Relaxed crystal structures

Rb3Y(AsO4)2 (P-3m1), relaxed in r2SCAN:
{"group": "P-3m1", "cell": {"a": 5.922, "c": 7.964}, "sites": [["Rb", "1a", 0, 0, 0], ["Rb", "2d", "1/3", "2/3", 0.2849], ["Y", "1b", 0, 0, 0.5], ["As", "2d", "1/3", "2/3", 0.7408], ["O", "2d", "1/3", "2/3", 0.948], ["O", "6i", 0.1784, 0.8216, 0.6632]]}

Rb3Y2(AsO4)3 (C2/c), relaxed in r2SCAN:
{"group": "C2/c", "cell": {"a": 14.047, "b": 13.874, "c": 7.012, "beta": 113.58}, "sites": [["Rb", "4e", 0, 0.2745, 0.25], ["Rb", "4b", 0, 0.5, 0], ["Rb", "4e", 0, 1.0152, 0.25], ["Y", "8f", 0.2619, 0.6551, 0.3315], ["As", "4e", 0, 0.7496, 0.25], ["As", "8f", 0.2441, 0.8979, 0.1393], ["O", "8f", 0.4343, 0.6789, 0.5428], ["O", "8f", 0.086, 0.6776, 0.2032], ["O", "8f", 0.326, 0.663, 0.0816], ["O", "8f", 0.1433, 0.4262, 0.3722], ["O", "8f", 0.2582, 0.826, 0.349], ["O", "8f", 0.3174, 0.5007, 0.3465]]}

Rb3Y2(AsO4)3 (R-3c), relaxed in r2SCAN:
{"group": "R-3c", "cell": {"a": 10.043, "c": 23.979}, "sites": [["Rb", "18e", 0.6461, 0, 0.25], ["Y", "12c", 0, 0, 0.1493], ["As", "18e", 0.2957, 0, 0.25], ["O", "36f", 0.1767, -0.0343, 0.1952], ["O", "36f", 0.1958, 0.1793, 0.0955]]}

Rb3Y2(AsO4)3 (C2), no spin, relaxed in r2SCAN:
{"group": "C2", "cell": {"a": 14.065, "b": 13.893, "c": 7.013, "beta": 114.03}, "sites": [["Rb", "2a", 0, 0.2745, 0], ["Rb", "2b", 0, 0.7261, 0.5], ["Rb", "4c", 0.0194, 0.497, 0.7694], ["Rb", "2a", 0, 0.0196, 0], ["Rb", "2b", 0, 0.995, 0.5], ["Y", "4c", 0.2617, 0.6699, 0.0907], ["Y", "4c", 0.7423, 0.3584, 0.4413], ["As", "2a", 0, 0.758, 0], ["As", "2b", 0, 0.2568, 0.5], ["As", "4c", 0.2419, 0.9053, 0.8812], ["As", "4c", 0.7522, 0.1091, 0.6013], ["O", "4c", 0.4354, 0.6851, 0.2917], ["O", "4c", 0.5691, 0.3291, 0.2067], ["O", "4c", 0.085, 0.6854, 0.95], ["O", "4c", 0.9156, 0.3289, 0.5478], ["O", "4c", 0.3113, 0.6733, 0.8239], ["O", "4c", 0.6585, 0.3493, 0.6641], ["O", "4c", 0.1534, 0.4188, 0.1749], ["O", "4c", 0.8636, 0.5696, 0.4236], ["O", "4c", 0.2648, 0.8391, 0.102], ["O", "4c", 0.7439, 0.1865, 0.4037], ["O", "4c", 0.3032, 0.5139, 0.0871], ["O", "4c", 0.6758, 0.5112, 0.3973]]}

Rb3Y2(AsO4)3 (C2), relaxed in r2SCAN:
{"group": "C2", "cell": {"a": 14.065, "b": 13.893, "c": 7.013, "beta": 114.02}, "sites": [["Rb", "2a", 0, 0.2745, 0], ["Rb", "2b", 0, 0.7261, 0.5], ["Rb", "4c", 0.0194, 0.497, 0.7694], ["Rb", "2a", 0, 0.0196, 0], ["Rb", "2b", 0, 0.9949, 0.5], ["Y", "4c", 0.2617, 0.6698, 0.0906], ["Y", "4c", 0.7423, 0.3583, 0.4412], ["As", "2a", 0, 0.7579, 0], ["As", "2b", 0, 0.2567, 0.5], ["As", "4c", 0.2419, 0.9052, 0.8813], ["As", "4c", 0.7523, 0.109, 0.6013], ["O", "4c", 0.4354, 0.6851, 0.2917], ["O", "4c", 0.5691, 0.329, 0.2067], ["O", "4c", 0.085, 0.6853, 0.9501], ["O", "4c", 0.9156, 0.3288, 0.5478], ["O", "4c", 0.3113, 0.6732, 0.8239], ["O", "4c", 0.6587, 0.3492, 0.6641], ["O", "4c", 0.1533, 0.4189, 0.1747], ["O", "4c", 0.8635, 0.5696, 0.4236], ["O", "4c", 0.2648, 0.839, 0.102], ["O", "4c", 0.744, 0.1864, 0.4036], ["O", "4c", 0.3033, 0.5138, 0.0872], ["O", "4c", 0.6758, 0.5111, 0.3973]]}

Rb3Y2(AsO4)3 (Ia-3d), relaxed in r2SCAN:
{"group": "Ia-3d", "cell": {"a": 13.526}, "sites": [["Rb", "24c", 0.125, 0, 0.25], ["Y", "16a", 0, 0, 0], ["As", "24d", 0.375, 0, 0.25], ["O", "96h", -0.0507, 0.0386, 0.1564]]}

Rb3Y2(AsO4)3 (C2/c), relaxed in r2SCAN:
{"group": "C2/c", "cell": {"a": 16.881, "b": 9.896, "c": 9.994, "beta": 124.34}, "sites": [["Rb", "4d", 0.25, 0.25, 0.5], ["Rb", "8f", 0.8294, 0.0811, 0.7596], ["Y", "8f", 0.0952, 0.2556, 0.0443], ["As", "4e", 0, 0.0495, 0.25], ["As", "8f", 0.349, 0.094, 0.2374], ["O", "8f", 0.1497, 0.4273, 0.2277], ["O", "8f", 0.4297, 0.4472, 0.0882], ["O", "8f", 0.25, 0.162, 0.217], ["O", "8f", 0.3437, 0.1224, 0.0663], ["O", "8f", 0.4457, 0.1764, 0.3903], ["O", "8f", 0.0693, 0.1472, 0.2177]]}
